Relaxed structures: F-43m ZnS(110) on Ia-3 Gd2O3(110)

4 cells of ZnS(110) on 1 of Gd2O3(110), with [1-1-1] along [1-1-1]; the film is strained by −0.2% and −0.2% in the plane and +0.3% along its normal. The learned potential PET-MAD placed the film on the substrate, for up to three pairs of terminations. DFT then relaxed up to 6 Å on each side of the interface, with the rest of the substrate held and the rest of the film rigid, and the same atoms of each slab alone.

The strained slab of F-43m ZnS(110) alone (40 S and 40 Zn atoms), relaxed in r2SCAN+rVV10:
80
Lattice="9.281 0 0 -3.0936 8.7502 0 0 0 30.72" pbc="T T F"
S 2.401 0.19 6.67
S -0.693 2.377 6.669
S 5.494 4.567 6.673
S 2.399 6.753 6.668
Zn 1.463 2.146 7.235
Zn 7.649 4.333 7.235
Zn 4.555 6.521 7.234
Zn 1.462 8.709 7.234
Zn 7.877 1.368 8.618
Zn 4.783 3.556 8.619
Zn 1.689 5.744 8.617
Zn -1.403 7.931 8.618
S 5.55 1.36 8.721
S 2.456 3.548 8.721
S -0.638 5.734 8.721
S 5.551 7.922 8.721
S 2.448 0.25 10.584
Zn 4.775 0.26 10.629
S -0.646 2.437 10.584
Zn 1.682 2.448 10.629
Zn -1.412 4.635 10.629
S 5.541 4.626 10.584
S 2.447 6.813 10.584
Zn 4.775 6.823 10.628
S 5.556 1.359 12.506
Zn 7.88 1.366 12.506
S 2.462 3.547 12.506
Zn 4.787 3.553 12.506
S -0.632 5.734 12.506
Zn 1.693 5.741 12.506
Zn -1.401 7.928 12.506
S 5.556 7.922 12.506
S 2.462 0.266 14.41
Zn 4.787 0.272 14.41
S -0.632 2.453 14.41
Zn 1.693 2.459 14.41
Zn -1.401 4.647 14.41
S 5.556 4.641 14.41
S 2.462 6.828 14.41
Zn 4.787 6.834 14.41
S 5.556 1.359 16.314
Zn 7.88 1.366 16.314
S 2.462 3.547 16.314
Zn 4.787 3.553 16.314
S -0.632 5.734 16.314
Zn 1.693 5.741 16.314
Zn -1.401 7.928 16.314
S 5.556 7.922 16.314
S 2.462 0.266 18.219
Zn 4.787 0.272 18.218
S -0.632 2.453 18.219
Zn 1.693 2.459 18.218
Zn -1.401 4.647 18.218
S 5.556 4.641 18.219
S 2.462 6.828 18.219
Zn 4.787 6.834 18.218
S 5.546 1.344 20.143
Zn 7.874 1.355 20.093
S 2.452 3.531 20.143
Zn 4.78 3.542 20.093
S -0.642 5.719 20.143
Zn 1.686 5.73 20.093
Zn -1.407 7.917 20.093
S 5.546 7.906 20.143
S 2.461 0.266 22.003
S -0.633 2.453 22.003
S 5.554 4.641 22.003
S 2.461 6.828 22.003
Zn 4.787 0.275 22.106
Zn 1.693 2.462 22.106
Zn -1.401 4.65 22.106
Zn 4.787 6.838 22.106
Zn 7.655 1.053 23.485
Zn 4.562 3.241 23.485
Zn 1.468 5.428 23.485
Zn -1.625 7.616 23.485
S 5.498 1.283 24.052
S 2.405 3.47 24.052
S -0.689 5.658 24.052
S 5.498 7.845 24.052

The interface (40 Gd, 60 O, 40 S and 40 Zn atoms), relaxed in r2SCAN+rVV10:
180
Lattice="9.281 0 0 -3.0936 8.7502 0 0 0 50.4" pbc="T T F"
O 5.227 0.868 7.076
Gd 1.771 5.185 7.147
O 5.501 8.121 7.115
O 3.972 5.198 7.194
Gd 4.447 2.975 7.342
O -0.416 5.6 7.306
Gd -1.784 7.336 7.346
O 2.098 3.131 7.42
Gd 7.387 1.198 7.498
O 6.569 3.303 7.482
Gd 4.451 6.703 8.695
O -0.764 8.646 8.674
O 2.084 6.516 8.816
Gd -1.507 4.33 8.932
O -0.491 2.303 8.967
Gd 1.518 8.736 8.996
O 6.686 6.398 9.103
O 6.862 0.111 9.341
Gd 1.705 2.024 9.276
O 4.056 2.179 9.343
O 6.68 3.291 10.739
O 4.108 5.671 10.716
Gd -1.333 7.495 10.698
O -0.475 5.331 10.828
Gd 7.919 1.392 10.904
Gd 1.743 5.739 10.913
O 2.074 3.516 10.975
O 0.865 0.794 11.076
Gd 4.456 3.443 11.135
O 0.834 7.917 11.061
O 3.95 8.743 12.425
Gd 7.54 4.512 12.506
O -2.355 6.801 12.519
O 3.833 1.873 12.65
Gd 1.547 2.188 12.744
Gd 4.641 6.563 12.744
O -0.739 2.502 12.838
O 2.355 6.324 12.969
Gd 1.741 8.613 12.982
O 5.331 4.383 13.063
Gd 7.928 0.957 14.401
O 2.238 3.554 14.472
O -0.856 5.189 14.485
O 1.01 0.875 14.567
Gd 4.447 3.007 14.638
Gd -1.741 7.382 14.638
O 0.489 7.807 14.71
O 5.699 1.107 14.805
O 5.177 7.485 14.792
Gd 1.353 5.606 14.876
O 5.448 4.3 16.214
O 8.271 2.14 16.308
Gd 1.353 2.325 16.295
O 2.605 6.7 16.439
Gd 4.641 0 16.533
Gd -1.547 4.375 16.533
O 3.582 2.05 16.627
Gd 4.835 6.426 16.77
O -2.083 6.61 16.758
O 0.739 4.45 16.852
Gd 4.835 3.144 18.19
O 1.01 1.265 18.274
O 0.489 7.643 18.261
O 5.699 0.943 18.356
Gd 7.928 1.368 18.427
Gd 1.741 5.743 18.427
O 5.177 7.875 18.499
O 7.043 3.562 18.581
O 3.95 5.196 18.593
Gd -1.741 7.794 18.665
O 0.839 4.351 19.981
Gd 4.445 0.138 20.088
O 3.837 2.423 20.105
O 6.926 6.249 20.242
Gd 1.545 2.167 20.329
Gd 4.647 6.57 20.314
O 2.371 6.883 20.373
Gd -1.343 4.236 20.541
O 8.521 1.94 20.555
O -0.872 8.734 20.607
Gd 1.774 5.341 21.941
O 5.35 0.864 22.076
O 4.151 5.248 22.12
O 5.32 7.917 22.118
Gd 4.441 3.012 22.237
Gd -1.741 7.394 22.247
O 2.156 3.122 22.345
O 6.682 3.482 22.35
O -0.484 5.501 22.377
Gd 7.584 1.255 22.521
O 2.398 0.119 23.493
O 2.181 6.697 23.573
O -0.327 2.528 23.738
Gd 4.398 6.726 23.849
Gd -1.502 4.369 23.986
Gd 1.525 8.708 24.021
Gd 1.766 1.998 24.23
O 4.039 2.243 24.413
O 6.671 6.367 24.35
O 6.888 0.086 24.458
Zn -1.984 7.19 26.003
Zn 7.471 0.806 26.145
S 3.622 5.117 26.146
Zn 4.476 2.953 26.154
S 6.746 2.991 26.24
S 0.362 7.256 26.228
S 0.467 0.627 26.309
Zn 1.479 5.396 26.691
S 3.581 1.827 28.031
S 3.522 8.365 28.031
Zn 1.266 1.715 28.144
S 0.482 3.938 28.111
Zn 4.357 6.191 28.101
S 6.654 6.179 28.063
Zn 1.19 8.37 28.108
Zn 7.412 4.01 28.163
S 0.443 0.686 30.031
Zn 7.393 0.666 29.953
Zn 4.327 2.881 29.977
S 6.649 2.87 30.017
Zn 1.244 5.074 30.021
S 3.561 5.078 29.987
Zn -1.873 7.252 29.973
S 0.452 7.259 30.006
Zn 1.231 1.788 31.896
S 3.555 1.794 31.896
S 0.462 3.982 31.896
Zn 7.418 3.975 31.896
Zn 4.324 6.163 31.896
S 6.649 6.169 31.896
Zn 1.231 8.351 31.896
S 3.555 8.357 31.896
S 0.462 0.7 33.8
Zn 7.418 0.694 33.8
Zn 4.324 2.882 33.8
S 6.649 2.888 33.8
Zn 1.23 5.069 33.8
S 3.555 5.075 33.8
Zn -1.863 7.257 33.8
S 0.462 7.263 33.8
Zn 1.231 1.788 35.704
S 3.555 1.794 35.704
S 0.462 3.982 35.704
Zn 7.418 3.975 35.704
Zn 4.324 6.163 35.704
S 6.649 6.169 35.704
Zn 1.231 8.351 35.704
S 3.555 8.357 35.704
S 0.462 0.7 37.609
Zn 7.418 0.694 37.608
Zn 4.324 2.882 37.608
S 6.649 2.888 37.609
Zn 1.23 5.069 37.608
S 3.555 5.075 37.609
Zn -1.863 7.257 37.608
S 0.462 7.263 37.609
Zn 1.239 1.798 39.483
S 3.567 1.809 39.533
S 0.473 3.996 39.533
Zn 7.426 3.986 39.483
Zn 4.332 6.173 39.483
S 6.66 6.184 39.533
Zn 1.239 8.361 39.483
S 3.567 8.371 39.533
S 0.461 0.702 41.393
S 6.648 2.889 41.393
S 3.554 5.077 41.393
S 0.461 7.264 41.393
Zn 7.415 0.693 41.496
Zn 4.321 2.881 41.496
Zn 1.228 5.068 41.496
Zn -1.866 7.256 41.496
Zn 1.45 2.104 42.875
Zn 7.637 4.292 42.875
Zn 4.544 6.479 42.875
Zn 1.45 8.667 42.875
S 3.608 1.874 43.442
S 0.515 4.061 43.442
S 6.702 6.249 43.442
S 3.608 8.436 43.442
